Relaxed structures: amorphous SiO2/HfO2 with an oxide layer of 75% B and 25% Sc

Each slab has the added oxide between SiO2 below and HfO2 above. Learned potentials melted, quenched and relaxed it. DFT then relaxed only its middle, for up to 12 steps.

A slab (B6Hf24O108Sc2Si24), relaxed in r2SCAN:
164
Lattice="10.5 0 0 0 10.5 0 0 0 29" pbc="T T F"
O 0.8 4.905 5.426
O 2.121 7.28 5.41
O 3.674 9.359 5.716
O 4.831 1.484 5.82
O 0.813 2.128 5.772
O 10.127 7.461 5.782
O 3.021 3.514 5.887
Si 0.868 6.426 5.994
O 6.137 9.443 6.051
Si 1.425 3.586 6.175
O 0.05 10.174 6.185
Si 4.831 10.38 6.294
Si 3.241 7.932 6.382
Si 4.372 2.923 6.576
O 5.405 4.219 6.56
O 4.287 6.705 6.567
Si 9.913 8.779 6.735
O 6.742 6.724 6.803
Si 0.687 0.964 6.922
Si 6.857 8.357 7.047
O 8.355 8.876 6.965
Si 5.452 5.758 7.174
O 1.055 6.288 7.613
O 2.126 0.716 7.664
O 1.073 3.748 7.75
O 2.691 8.242 7.9
O 4.603 10.493 7.886
O 10.264 1.556 8.145
O 4.023 2.496 8.119
O 0.096 8.623 8.197
Si 3.498 0.993 8.517
Si 1.317 7.613 8.503
O 6.269 8.581 8.533
O 5.309 5.519 8.78
Si 0.381 2.865 8.905
O 9.66 3.83 9.378
O 7.099 4.034 9.856
O 3.1 0.54 9.982
O 1.62 7.338 10.058
Si 6.365 9.114 10.055
O 1.244 2.541 10.245
Si 5.71 4.792 10.157
O 6.939 0.132 10.254
Si 8.508 3.608 10.472
O 4.857 9.125 10.646
O 4.683 3.655 10.693
O 8.588 2.043 10.857
O 7.306 8.194 11.003
O 9.815 7.691 11.092
Si 3.974 10.353 11.153
O 5.813 5.92 11.302
Si 0.75 7.038 11.375
Si 7.865 0.75 11.455
O 4.83 1.115 11.647
O 0.661 5.46 11.62
O 8.75 4.491 11.807
O 8.935 10.091 11.809
Si 1.399 2.351 11.859
Si 4.456 2.672 11.947
Si 8.653 8.498 11.856
O 1.133 0.824 12.337
O 2.895 2.74 12.336
O 2.991 9.835 12.31
Si 10.158 4.646 12.596
O 0.31 3.177 12.718
O 1.37 7.643 12.731
B 1.84 10.302 12.846
O 7.184 1.163 12.882
Si 5.617 6.062 12.896
O 5.519 2.89 13.16
O 5.325 7.635 13.333
O 4.368 5.216 13.405
O 8.634 8.013 13.391
B 6.335 1.904 13.649
O 6.945 5.606 13.703
B 1.314 8.256 13.923
O 9.836 5.387 14.015
O 1.391 9.634 13.987
O 1.978 4.866 14.426
B 4.767 7.914 14.54
Hf 8.162 6.686 14.724
O 4.096 9.021 14.85
O 6.328 1.698 15.016
O 1.321 7.623 15.144
Hf 3.701 4.958 15.247
O 9.228 0.299 15.475
O 4.767 6.895 15.588
Hf 0.703 5.499 15.721
O 6.945 7.965 15.845
O 3.968 3.151 15.852
Sc 7.981 1.596 16.21
Hf 2.631 8.936 16.249
O 9.333 6.231 16.379
B 5.982 7.033 16.507
Hf 4.805 1.587 16.628
O 0.479 3.793 16.625
O 6.621 5.744 16.617
Si 10.074 0.05 16.825
O 1.12 10.141 16.837
O 2.459 5.754 16.905
O 3.577 0.082 17.014
O 6.591 0.463 17.349
O 7.613 3.276 17.339
O 9.282 9.297 17.549
O 9.747 1.433 17.637
Sc 7.228 9.031 17.619
Hf 8.171 5.388 17.847
O 5.617 7.652 17.795
O 2.675 8.273 18.093
O 4.931 2.159 18.442
Hf 0.561 3.01 18.383
B 8.148 2.972 18.606
O 1.944 1.672 18.71
O 8.003 7.31 18.721
Hf 2.297 6.235 18.845
O 9.2 3.854 18.864
O 0.402 6.942 18.909
Hf 2.48 10.344 18.93
Hf 9.722 8.35 19.302
Hf 6.084 0.924 19.448
O 1.311 4.554 19.423
O 7.672 2.092 19.469
O 7.041 5.18 19.531
O 4.17 5.999 19.643
Hf 5.949 6.817 19.656
O 0.679 9.71 19.727
O 7.396 9.733 19.654
O 4.311 10.178 19.762
O 2.428 3.111 21.351
O 5.926 3.112 21.353
O 9.427 3.107 21.355
O 2.428 8.359 21.367
O 5.926 8.36 21.367
O 9.427 8.356 21.366
O 2.428 0.385 21.555
O 5.93 0.385 21.557
O 9.428 0.379 21.559
O 2.427 5.637 21.552
O 5.933 5.637 21.557
O 9.43 5.635 21.553
Hf 0.678 4.522 21.837
Hf 4.179 4.525 21.837
Hf 7.68 4.522 21.84
Hf 0.679 9.77 21.851
Hf 4.178 9.772 21.851
Hf 7.677 9.77 21.853
Hf 2.429 1.861 22.936
Hf 5.929 1.86 22.938
Hf 9.429 1.856 22.939
Hf 2.429 7.104 22.946
Hf 5.93 7.106 22.948
Hf 9.43 7.103 22.946
O 7.674 3.149 23.31
O 0.681 3.151 23.308
O 4.175 3.153 23.308
O 0.679 8.398 23.322
O 4.177 8.398 23.322
O 7.674 8.397 23.324
O 0.679 0.712 23.369
O 4.179 0.714 23.367
O 7.679 0.711 23.372
O 0.678 5.957 23.368
O 4.178 5.958 23.366
O 7.684 5.956 23.371

A slab (B6Hf24O108Sc2Si24), relaxed in r2SCAN:
164
Lattice="10.5 0 0 0 10.5 0 0 0 29" pbc="T T F"
O 8.537 1.519 5.409
O 7.627 9.33 5.446
O 7.318 6.586 5.511
O 9.685 7.836 5.641
O 8.149 4.062 5.684
O 0.241 3.421 5.752
O 1.026 5.926 5.915
Si 7.677 0.293 6.14
Si 9.214 2.897 6.068
O 5.529 4.662 6.056
Si 8.112 7.9 6.076
Si 7.079 5.138 6.246
O 2.837 4.144 6.303
Si 0.442 7.311 6.494
O 6.146 0.677 6.573
Si 1.261 4.443 6.553
O 1.574 8.473 6.76
Si 4.309 4.074 6.982
O 4.557 2.524 7.294
O 8.451 0.153 7.558
O 9.367 2.627 7.666
O 7.882 7.853 7.697
O 7.405 5.312 7.837
Si 5.653 1.527 7.893
O 10.353 6.924 7.945
O 3.285 7.091 8.058
Si 2.449 8.462 8.143
O 0.984 4.418 8.173
Si 8.473 1.536 8.426
O 4.376 4.827 8.416
O 7.002 2.208 8.496
O 3.362 9.729 8.491
Si 7.291 6.694 8.686
O 5.745 7.101 8.834
Si 4.351 6.326 8.992
O 5.114 0.84 9.23
O 1.483 8.396 9.429
Si 0.154 7.481 9.464
O 9.19 0.911 9.778
Si 1.023 4.576 9.812
Si 3.957 10.407 9.785
O 9.577 8.577 10.051
O 0.516 6.094 10.232
O 7.666 6.268 10.216
O 2.544 4.194 10.277
O 2.785 0.723 10.546
O 3.82 6.343 10.53
O 0.007 3.628 10.686
O 4.579 9.262 10.732
Si 9.503 10.099 10.719
O 5.516 4.557 10.826
Si 3.871 4.798 11.055
Si 6.943 5.223 11.302
O 8.003 4.026 11.485
O 0.441 10.313 11.509
O 8.236 10.047 11.721
Si 1.953 0.288 11.867
Si 9.511 3.705 11.98
Si 4.492 9.298 12.347
O 3.577 4.335 12.553
O 6.732 6.063 12.692
O 2.945 9.729 12.662
O 9.474 2.311 12.829
O 5.695 10.33 12.799
O 1.898 1.54 12.876
O 9.906 4.929 13.006
O 4.835 7.872 13.002
Si 7.296 10.026 13.033
B 4.249 3.51 13.407
O 5.567 3.478 13.571
Si 6.243 7.311 13.582
O 7.341 8.5 13.597
O 7.898 0.597 14.075
B 2.489 1.788 14.078
Si 8.91 1.858 14.306
O 3.464 2.717 14.257
B 10.418 4.79 14.257
O 0.724 3.759 14.583
O 2.932 5.762 14.846
O 8.207 3.088 15.041
O 2.068 1.163 15.237
O 5.943 6.993 15.156
O 10.083 1.325 15.341
O 10.163 5.729 15.28
O 1.729 8.492 15.265
Sc 6.288 3.4 15.37
B 3.319 4.851 15.724
Hf 0.685 10.014 15.761
Sc 1.542 6.697 15.878
O 4.647 4.639 16.128
O 9.555 9.003 16.119
Hf 1.025 2.76 16.255
O 7.229 5.326 16.288
B 6.265 6.306 16.264
O 5.59 1.854 16.361
O 2.397 4.338 16.67
Hf 9.134 5.483 17.1
O 10.056 3.609 17.463
O 5.679 6.682 17.517
O 0.291 6.66 17.661
O 3.001 6.793 17.712
O 0.751 9.987 17.745
O 2.03 1.926 17.815
O 3.576 10.048 17.772
Hf 4.584 1.341 17.872
O 8.281 7.176 18.007
Hf 9.511 8.787 18.071
Hf 4.248 5.035 18.153
Hf 4.246 8.304 18.326
O 4.233 3.139 18.615
O 8.114 9.988 18.656
B 7.425 0.624 18.967
O 6.047 0.671 19
O 8.219 4.835 18.952
O 8.132 1.78 19.169
Hf 1.497 6.626 19.332
Hf 9.378 3.231 19.383
Hf 6.942 6.51 19.388
Hf 1.927 10.338 19.36
O 2.767 4.994 19.512
Hf 2.332 2.942 19.553
O 2.78 8.419 19.632
O 5.533 5.175 19.709
O 5.651 8.129 19.713
O 0.485 1.666 19.84
O 0.211 8.334 19.789
O 3.269 1.208 19.931
O 0.291 4.805 19.878
O 1.613 3.148 21.479
O 6.86 3.153 21.458
O 1.611 6.653 21.482
O 6.858 6.657 21.461
O 1.612 10.155 21.48
O 6.858 10.164 21.457
O 9.585 3.15 21.666
O 4.331 3.155 21.662
O 4.329 6.657 21.658
O 9.586 6.653 21.669
O 4.329 10.156 21.66
O 9.585 10.152 21.664
Hf 5.448 1.406 21.941
Hf 5.447 4.906 21.942
Hf 5.446 8.408 21.939
Hf 0.203 1.401 21.961
Hf 0.2 4.901 21.963
Hf 0.201 8.404 21.963
Hf 8.108 3.151 23.047
Hf 8.108 6.654 23.048
Hf 8.108 10.155 23.046
Hf 2.867 3.152 23.061
Hf 2.867 6.654 23.061
Hf 2.867 10.154 23.062
O 1.572 1.405 23.438
O 6.816 1.41 23.418
O 1.57 4.903 23.438
O 6.815 4.908 23.415
O 1.571 8.405 23.438
O 6.816 8.413 23.411
O 4.016 1.403 23.478
O 9.258 1.4 23.48
O 4.014 4.905 23.476
O 9.254 4.901 23.479
O 4.016 8.404 23.477
O 9.256 8.404 23.481

A slab (B6Hf24O108Sc2Si24), relaxed in r2SCAN:
164
Lattice="10.5 0 0 0 10.5 0 0 0 28" pbc="T T F"
O 0.289 7.352 5.09
O 8.168 8.371 5.089
O 7.539 0.433 5.248
O 5.524 9.154 5.22
O 8.546 5.795 5.298
O 2.95 8.216 5.295
O 7.878 3.098 5.624
Si 9.219 7.242 5.623
Si 7.068 9.426 5.69
Si 4.06 9.236 5.949
O 3.415 0.221 5.95
O 9.895 1.526 6.017
O 10.325 4.081 5.995
Si 1.636 7.568 6.016
Si 8.265 1.59 6.125
O 1.94 2.366 6.144
Si 8.732 4.411 6.117
Si 0.412 2.685 6.56
O 2.099 6.208 6.789
Si 2.875 1.327 6.994
O 9.375 7.399 7.24
O 1.203 8.597 7.206
O 7.112 9.356 7.322
O 4.313 8.902 7.501
O 4.19 2.051 7.64
O 7.849 1.303 7.704
O 8.316 4.594 7.66
Si 10.303 8.498 8.004
O 9.588 9.929 7.954
O 1.874 0.763 8.184
O 0.317 2.795 8.189
O 5.764 4.244 8.189
O 3.12 4.274 8.214
Si 2.657 5.803 8.264
Si 8.041 10.284 8.29
Si 4.426 3.384 8.543
O 3.954 6.67 8.72
Si 7.22 4.535 8.848
Si 4.093 8.293 9
Si 0.976 1.685 9.179
O 1.46 5.905 9.346
O 10.476 8.057 9.542
O 7.319 5.895 9.745
O 5.323 9.055 9.759
O 7.906 9.728 9.778
O 10.336 0.908 10.014
O 7.498 3.421 9.975
O 6.335 1.142 10.087
O 4.448 3.046 10.106
O 2.901 8.581 10.085
O 1.985 2.269 10.294
Si 0.547 6.77 10.358
Si 5.483 10.379 10.679
O 9.761 5.9 10.837
O 4.04 0.571 10.977
Si 3.437 2.1 10.95
Si 7.05 2.288 11.011
Si 8.187 6.17 11.09
Si 7.874 9.262 11.319
Si 9.722 0.858 11.499
O 7.917 7.692 11.524
O 8.456 1.818 11.647
O 1.384 7.245 11.655
Si 2.686 8.246 11.709
O 6.449 9.837 11.908
O 9.214 9.893 11.978
O 6.105 2.622 12.274
O 7.723 5.287 12.385
O 3.97 7.552 12.423
O 0.424 1.334 12.482
O 3.444 2.647 12.457
O 2.354 9.551 12.605
Si 4.855 2.479 13.313
B 7.558 5.521 13.713
B 0.366 1.395 13.801
O 4.715 1.022 13.977
O 7.104 6.849 14.131
Sc 3.123 10.437 14.125
Sc 4.834 7.412 14.172
O 4.884 3.684 14.349
O 9.692 1.304 14.479
O 1.576 1.461 14.524
O 9.389 7.332 14.535
O 7.742 4.611 14.672
B 8.088 7.692 14.703
O 0.998 3.69 15.016
B 1.864 2.675 15.199
B 0.09 7.618 15.2
O 4.199 6.031 15.25
O 0.576 8.906 15.306
O 4.076 9.036 15.267
O 7.668 8.747 15.438
B 9.459 1.524 15.779
O 0.715 6.591 15.833
O 2.88 2.722 16.094
Hf 4.38 4.274 16.138
O 9.257 2.717 16.361
O 6.09 2.736 16.555
Hf 7.624 4.049 16.575
O 9.478 0.49 16.728
Hf 0.695 4.755 16.663
O 2.489 0.355 16.841
O 6.08 5.3 16.943
O 2.605 5.135 17.14
O 9.251 5.312 17.074
Hf 0.798 9.663 17.142
Hf 4.099 9.559 17.21
O 5.985 10.455 17.169
Hf 7.826 9.551 17.262
O 2.197 8.492 17.837
O 9.733 8.573 17.785
O 4.543 7.8 17.973
O 0.761 2.982 18.106
O 7.412 7.906 18.209
Hf 5.956 1.746 18.318
Hf 2.554 1.85 18.306
O 4.24 2.872 18.33
Hf 2.68 6.644 18.439
Hf 9.5 1.871 18.508
O 7.76 2.89 18.488
Hf 5.976 6.5 18.511
Hf 9.296 6.742 18.495
O 0.712 5.945 18.818
O 4.135 0.376 18.906
O 7.916 0.368 18.899
O 0.679 0.456 18.875
O 4.262 5.553 19.063
O 7.737 5.57 19.064
O 2.492 1.588 20.594
O 5.988 1.585 20.593
O 9.491 1.583 20.592
O 2.484 6.837 20.588
O 5.991 6.834 20.59
O 9.493 6.834 20.59
O 2.49 4.31 20.784
O 5.991 4.308 20.784
O 9.491 4.305 20.779
O 2.491 9.562 20.785
O 5.99 9.558 20.782
O 9.491 9.558 20.781
Hf 0.742 0.178 21.075
Hf 4.241 0.179 21.076
Hf 7.741 0.176 21.075
Hf 0.739 5.428 21.072
Hf 4.24 5.426 21.072
Hf 7.742 5.425 21.073
Hf 2.49 2.843 22.177
Hf 5.99 2.841 22.175
Hf 9.491 2.841 22.174
Hf 2.489 8.091 22.173
Hf 5.99 8.091 22.172
Hf 9.491 8.09 22.173
O 7.74 1.549 22.544
O 0.741 1.55 22.548
O 4.241 1.551 22.549
O 0.74 6.799 22.546
O 4.236 6.801 22.54
O 7.742 6.799 22.542
O 0.738 3.992 22.602
O 4.24 3.993 22.602
O 7.742 3.992 22.602
O 0.739 9.242 22.602
O 4.241 9.241 22.602
O 7.74 9.24 22.601

A slab (B6Hf24O108Sc2Si24), relaxed in r2SCAN:
164
Lattice="10.5 0 0 0 10.5 0 0 0 29" pbc="T T F"
O 8.62 4.161 5.412
O 5.714 4.137 5.604
O 0.747 5.16 5.57
O 2.702 7.331 5.697
O 5.277 7.773 5.883
O 3.892 2.138 6.032
O 7.341 6.293 6.021
Si 7.195 4.681 6.082
Si 10.064 4.243 6.231
O 3.81 9.864 6.209
O 3.202 4.806 6.32
Si 2.022 5.938 6.287
Si 4.367 3.67 6.454
Si 3.845 8.242 6.451
O 0.061 2.708 6.58
Si 6.628 7.547 6.737
O 7.486 8.92 6.67
O 9.301 0.423 6.85
Si 3.911 0.792 6.99
Si 8.727 9.537 7.501
O 7.202 4.192 7.62
O 9.757 8.275 7.583
Si 9.943 1.676 7.705
O 9.688 4.899 7.683
O 1.394 6.51 7.669
O 2.667 0.768 8
O 5.21 1.019 7.986
O 4.679 3.568 8.044
O 3.847 7.892 8.055
O 6.277 7.185 8.304
Si 0.535 7.675 8.39
Si 8.517 4.153 8.54
O 1.433 8.998 8.633
O 8.979 2.593 8.656
O 0.371 0.977 8.836
Si 1.675 0.043 9.037
Si 5.148 2.332 8.972
O 8.257 10.079 8.951
Si 4.896 7.31 9.162
O 4.565 5.838 9.696
O 6.479 2.505 9.856
O 8.16 4.939 9.869
O 0.158 7.063 9.896
O 3.931 2.091 10.036
O 5.015 8.368 10.386
O 2.154 5.548 10.521
O 1.974 0.212 10.632
Si 8.515 9.91 10.55
Si 3.684 5.475 11.003
Si 0.724 6.035 11.036
O 8.127 8.386 10.959
O 10.002 10.181 11.13
O 7.593 0.53 11.251
Si 7.071 2.053 11.301
O 10.283 4.729 11.271
Si 3.275 2.623 11.418
Si 8.666 4.654 11.374
O 1.708 2.839 11.596
O 4.037 4.065 11.642
O 8.226 3.127 11.683
Si 0.942 10.336 11.844
Si 4.896 7.98 11.95
O 3.99 6.644 12.059
O 8.11 5.912 12.208
Si 7.858 7.512 12.298
O 1.542 8.913 12.275
O 6.018 2.088 12.496
O 0.868 6.537 12.605
O 6.302 7.659 12.647
O 3.706 1.649 12.657
O 4.221 9.098 12.887
B 4.955 1.568 13.164
Sc 0.572 2.956 13.219
O 0.791 0.673 13.288
Si 1.483 7.791 13.409
O 8.767 8.098 13.481
O 9.449 3.886 13.872
B 3.921 8.516 14.114
O 2.889 7.612 14.179
O 5.175 1.044 14.394
O 0.658 8.431 14.672
O 1.54 3.18 14.888
O 4.646 8.781 15.192
Hf 1.1 10.439 15.314
Hf 9.15 8.14 15.368
B 4.423 0.795 15.482
Hf 8.416 4.103 15.495
O 6.481 4.329 15.497
O 3.057 0.48 15.589
O 7.319 8.088 15.931
O 9.317 6.136 15.978
O 9.725 10.018 15.967
O 8.59 2.274 16.083
B 1.08 2.956 16.135
O 4.94 5.943 16.261
O 0.638 1.607 16.384
B 5.467 4.674 16.368
Hf 5.57 7.731 16.573
O 4.992 0.932 16.701
O 0.922 3.859 17.142
B 9.023 6.015 17.341
Hf 9.261 1.055 17.411
O 4.999 3.857 17.36
O 1.604 9.682 17.465
O 8.485 4.779 17.634
O 4.675 9.219 17.825
Hf 3.287 0.435 17.894
O 8.047 9.906 17.909
O 9.194 7.085 18.16
Sc 6.269 0.409 18.259
O 7.56 1.902 18.441
O 2.511 2.107 18.51
O 6.259 7.3 18.61
O 10.038 2.142 18.938
Hf 1.139 3.467 19.116
O 2.828 7.292 19.116
O 4.801 1.352 19.162
Hf 4.585 3.324 19.21
Hf 1.398 8.655 19.212
Hf 8.289 3.521 19.315
Hf 8.122 8.477 19.253
Hf 4.62 8.087 19.462
O 9.977 9.297 19.735
O 6.415 4.213 19.8
O 2.929 4.369 19.784
O 10.002 4.557 19.838
O 2.937 9.813 19.758
O 6.397 9.553 19.867
O 1.196 3.205 21.438
O 4.695 3.211 21.436
O 8.203 3.205 21.438
O 1.2 8.455 21.446
O 4.699 8.459 21.444
O 8.207 8.454 21.447
O 1.195 0.483 21.641
O 4.697 0.485 21.635
O 8.2 0.481 21.64
O 1.198 5.733 21.639
O 4.699 5.737 21.631
O 8.2 5.734 21.636
Hf 2.949 4.623 21.919
Hf 6.448 4.624 21.919
Hf 9.949 4.62 21.924
Hf 2.946 9.871 21.928
Hf 6.447 9.872 21.928
Hf 9.949 9.869 21.932
Hf 1.196 1.96 23.026
Hf 4.696 1.96 23.02
Hf 8.197 1.958 23.024
Hf 1.199 7.206 23.03
Hf 4.7 7.207 23.026
Hf 8.202 7.205 23.029
O 6.445 0.814 23.448
O 2.946 3.255 23.394
O 6.445 3.254 23.39
O 9.947 3.254 23.399
O 2.952 6.06 23.448
O 6.449 6.061 23.447
O 2.947 8.503 23.402
O 6.45 8.503 23.399
O 9.952 8.501 23.409
O 2.947 0.815 23.45
O 9.945 0.812 23.454
O 9.948 6.059 23.452

A slab (B6Hf24O108Sc2Si24), relaxed in r2SCAN:
164
Lattice="10.5 0 0 0 10.5 0 0 0 28" pbc="T T F"
O 6.755 5.609 5.372
O 3.919 6.022 5.362
O 9.316 6.219 5.379
O 10.026 8.776 5.378
O 8.464 3.611 5.546
O 1.366 6.71 5.544
O 8.96 0.891 5.761
Si 8.218 5.173 5.945
Si 10.4 7.28 5.946
Si 5.292 5.45 6.045
O 2.693 2.35 6.059
O 5.055 3.831 6.113
O 0.951 0.298 6.226
Si 9.948 10.167 6.228
Si 2.692 6.386 6.396
Si 8.991 2.382 6.465
Si 4.161 2.634 6.73
O 0.071 2.704 6.737
O 4.995 1.237 6.753
Si 1.38 1.749 6.824
O 3.12 7.67 7.29
O 5.401 6.365 7.412
O 5.299 9.043 7.364
O 2.547 5.173 7.489
O 8.339 5.241 7.564
O 10.437 7.407 7.577
O 9.418 9.768 7.726
O 8.08 2.36 7.819
Si 5.199 0.071 7.879
Si 4.609 7.704 7.947
O 3.86 3.095 8.252
O 1.715 1.569 8.387
O 6.625 0.3 8.587
Si 9.597 8.398 8.576
Si 3.162 4.442 8.817
O 8.208 7.57 8.846
O 3.906 0.121 8.857
Si 8.342 5.941 9.005
Si 7.307 1.726 9.097
Si 2.652 0.906 9.524
O 6.219 2.878 9.512
O 4.621 7.856 9.538
O 4.465 5.008 9.609
O 6.979 5.45 9.715
O 1.962 4.368 9.893
O 10.414 8.436 9.936
Si 5.897 4.348 10.093
O 9.466 5.463 10.079
O 1.743 10.336 10.337
O 8.245 1.506 10.403
O 3.095 1.929 10.725
O 2.502 6.798 10.682
Si 3.891 7.602 10.935
Si 2.055 5.329 11.2
Si 9.93 8.584 11.475
O 8.872 9.759 11.475
O 5.783 4.317 11.72
Si 9.601 5.667 11.7
O 3.462 8.941 11.707
Si 8.12 0.654 11.804
Si 2.061 9.725 11.803
O 4.91 6.84 11.932
O 6.499 0.463 12.002
O 0.673 5.397 12.004
O 9.273 7.217 12.029
O 3.247 4.837 12.181
Si 2.689 1.971 12.3
O 0.797 8.871 12.306
Si 4.775 5.329 12.458
O 1.318 2.796 12.563
O 8.716 4.737 12.687
O 2.345 0.442 12.85
B 6.088 10.059 12.945
O 6.853 8.92 13.089
O 8.761 1.187 13.179
O 3.902 2.367 13.261
B 0.966 3.576 13.667
B 8.931 4.001 13.849
O 5.025 10.216 13.756
O 10.168 3.505 14.122
O 4.92 5.29 14.083
B 7.316 8.523 14.304
O 1.878 4.247 14.385
O 7.227 7.211 14.637
Hf 3.773 3.633 14.83
O 7.959 3.781 14.791
Hf 3.695 0.348 15.034
Sc 9.262 0.593 15.008
O 0.023 9.643 15.139
O 7.737 9.507 15.2
O 2.381 9.409 15.372
O 2.675 2.008 15.58
O 5.312 2.589 15.6
Hf 5.708 6.517 15.665
B 1.097 9.031 15.653
Hf 7.003 3.147 16.397
O 3.879 7.082 16.382
O 4.947 0.208 16.6
O 7.826 1.232 16.621
O 10.474 1.538 16.608
O 3.246 4.511 16.647
O 0.857 7.956 16.598
O 6.029 4.926 16.757
O 6.131 8.058 16.921
O 0.712 4.638 17.013
Hf 2.08 6.244 17.136
Hf 6.823 9.916 17.051
Hf 1.729 2.761 17.225
O 2.384 0.783 17.835
O 8.491 3.303 17.949
O 8.802 6.518 17.872
O 8.67 9.783 18.091
Hf 9.4 1.402 18.203
Hf 9.899 8.11 18.247
O 2.983 9.099 18.331
B 2.037 10.05 18.267
Sc 4.383 1.223 18.408
Hf 4.595 4.561 18.359
Hf 9.746 4.835 18.355
Hf 4.599 7.912 18.35
O 5.797 2.819 18.596
O 3.232 2.964 18.573
O 3.24 6.212 18.686
O 0.735 9.828 18.743
O 0.38 2.793 18.843
O 0.657 6.48 18.809
O 5.766 9.833 18.833
O 5.735 6.287 18.904
O 4.614 1.093 20.455
O 9.864 1.098 20.453
O 4.617 4.594 20.455
O 9.867 4.599 20.454
O 4.619 8.099 20.458
O 9.871 8.091 20.456
O 1.889 1.093 20.648
O 7.142 4.595 20.649
O 1.897 8.093 20.649
O 7.138 1.094 20.652
O 1.892 4.594 20.651
O 7.144 8.092 20.651
Hf 0.775 2.844 20.936
Hf 6.024 2.845 20.939
Hf 0.777 6.344 20.939
Hf 6.028 6.343 20.94
Hf 0.777 9.842 20.936
Hf 6.025 9.842 20.94
Hf 3.36 1.092 22.038
Hf 8.609 1.094 22.037
Hf 3.36 4.591 22.039
Hf 8.612 4.594 22.039
Hf 3.363 8.092 22.041
Hf 8.614 8.093 22.039
O 4.651 2.843 22.407
O 9.902 2.846 22.405
O 4.654 6.341 22.408
O 9.905 6.343 22.411
O 4.654 9.844 22.413
O 9.904 9.846 22.404
O 2.211 2.841 22.465
O 7.461 2.845 22.466
O 2.213 6.344 22.469
O 7.465 6.343 22.468
O 2.212 9.841 22.465
O 7.463 9.842 22.466

A slab (B6Hf24O108Sc2Si24), relaxed in r2SCAN:
164
Lattice="10.5 0 0 0 10.5 0 0 0 29" pbc="T T F"
O 10.09 9.16 5.404
O 9.346 1.275 5.488
O 10.116 6.56 5.473
O 9.196 4.045 5.62
O 2.081 8.043 5.713
Si 0.441 7.893 5.985
O 7.469 5.895 6.154
Si 9.2 10.285 6.18
Si 9.087 5.543 6.265
O 4.703 9.292 6.304
O 7.614 9.796 6.276
Si 9.341 2.633 6.409
O 5.853 1.203 6.47
O 4.55 5.86 6.46
Si 3.198 8.731 6.785
Si 6.062 10.117 6.815
O 5.995 3.833 6.931
Si 6.083 5.442 6.927
O 0.166 2.857 7.311
Si 6.465 2.39 7.413
O 8.076 2.392 7.389
O 2.293 9.936 7.38
O 0.282 7.858 7.627
O 10.027 10.475 7.585
O 1.754 5.787 7.728
Si 3.392 6.002 7.662
O 9.614 5.577 7.841
O 3.493 7.612 7.938
Si 1.002 10.329 8.279
O 6.267 6.156 8.37
Si 0.398 6.431 8.437
O 6.15 9.936 8.432
O 3.85 4.76 8.631
O 1.461 1.271 8.861
O 6.029 2.026 8.931
Si 0.568 2.601 8.853
O 1.492 3.769 9.464
Si 6.224 0.559 9.584
O 0.906 9.471 9.64
O 9.829 2.269 9.826
Si 3.063 3.987 9.862
Si 6.303 6.399 9.961
O 0.429 6.641 10.052
O 7.722 0.544 10.208
O 3.651 2.577 10.395
O 7.745 6.885 10.524
O 5.016 0.343 10.611
O 5.324 7.499 10.596
O 3.116 8.458 10.65
Si 8.578 1.835 10.708
O 7.633 3.111 10.729
O 5.933 5.002 10.686
Si 1.87 9.436 10.927
O 3.143 5.051 11.046
Si 3.825 1.226 11.288
O 2.442 0.381 11.357
Si 6.88 4.15 11.668
Si 0.459 7.068 11.662
Si 4.277 8.022 11.685
O 1.028 8.57 12.008
Si 8.034 6.689 12.131
O 8.979 1.456 12.234
O 9.521 7.198 12.338
O 7.97 5.088 12.395
O 1.285 5.975 12.521
Si 2.823 5.457 12.558
O 4.296 1.518 12.801
O 5.99 3.458 12.779
O 3.731 6.838 12.79
O 4.564 9.113 12.826
B 8.205 0.886 13.183
O 7 7.398 13.156
O 6.899 1.103 13.472
Si 5.599 2.11 13.564
O 3.189 4.342 13.625
O 0.762 0.482 13.851
O 8.839 10.466 14.01
B 10.233 10.231 14.245
Sc 3.786 8.379 14.482
O 5.218 2.466 15.061
Hf 6.82 7.045 15.104
O 8.524 6.107 15.172
O 5.586 5.326 15.363
O 10.362 9.496 15.4
Hf 3.73 3.794 15.47
O 0.223 5.475 15.61
O 2.686 9.406 15.741
Hf 1.441 0.644 15.776
O 5.115 8.053 15.84
O 2.492 2.302 15.861
O 2.537 5.366 16.043
B 9.413 5.582 16.005
O 7.558 8.604 16.197
Sc 8.66 10.263 16.155
B 1.284 5.116 16.406
O 10.116 1.56 16.472
B 5.669 5.278 16.723
O 9.032 5.102 17.254
O 4.714 4.545 17.402
O 6.559 6.099 17.385
O 0.987 4.453 17.622
O 1.336 10.216 17.647
O 7.485 0.098 17.707
O 4.561 10.124 17.697
Hf 9.781 3.081 17.817
Hf 2.891 8.81 17.789
Hf 6.204 8.846 17.826
O 7.925 2.886 18.18
O 1.854 7.185 18.264
O 4.582 7.584 18.575
O 7.774 7.814 18.894
Hf 8.032 5.675 19.009
O 2.725 1.832 19.209
Hf 4.514 5.678 19.166
Hf 7.704 1.201 19.337
O 9.939 1.686 19.278
Hf 0.966 5.75 19.253
Hf 1.194 0.687 19.355
Hf 4.473 0.789 19.359
O 9.781 7.01 19.436
B 9.057 8.184 19.354
O 5.943 2.019 19.561
O 9.72 4.479 19.667
O 2.761 4.88 19.745
O 9.525 9.422 19.673
O 2.752 9.71 19.723
O 6.161 9.866 19.744
O 6.274 4.935 19.752
O 0.968 0.478 21.384
O 4.479 0.473 21.388
O 7.979 0.477 21.386
O 0.963 5.726 21.381
O 4.478 5.722 21.383
O 7.967 5.728 21.384
O 0.968 3.202 21.575
O 4.471 3.196 21.573
O 7.968 3.201 21.577
O 4.476 8.449 21.576
O 0.973 8.452 21.57
O 7.974 8.45 21.581
Hf 2.72 4.316 21.862
Hf 6.22 4.319 21.867
Hf 9.717 4.32 21.865
Hf 2.724 9.568 21.867
Hf 6.227 9.568 21.87
Hf 9.724 9.572 21.868
Hf 0.969 1.735 22.966
Hf 4.472 1.735 22.967
Hf 7.971 1.734 22.967
Hf 0.97 6.986 22.961
Hf 4.473 6.982 22.965
Hf 7.973 6.982 22.968
O 2.721 0.443 23.335
O 6.228 0.444 23.339
O 9.724 0.444 23.341
O 2.72 5.693 23.327
O 6.222 5.693 23.34
O 9.718 5.694 23.337
O 2.72 2.884 23.392
O 6.217 2.886 23.396
O 9.719 2.886 23.394
O 2.721 8.133 23.393
O 6.221 8.134 23.398
O 9.727 8.135 23.394
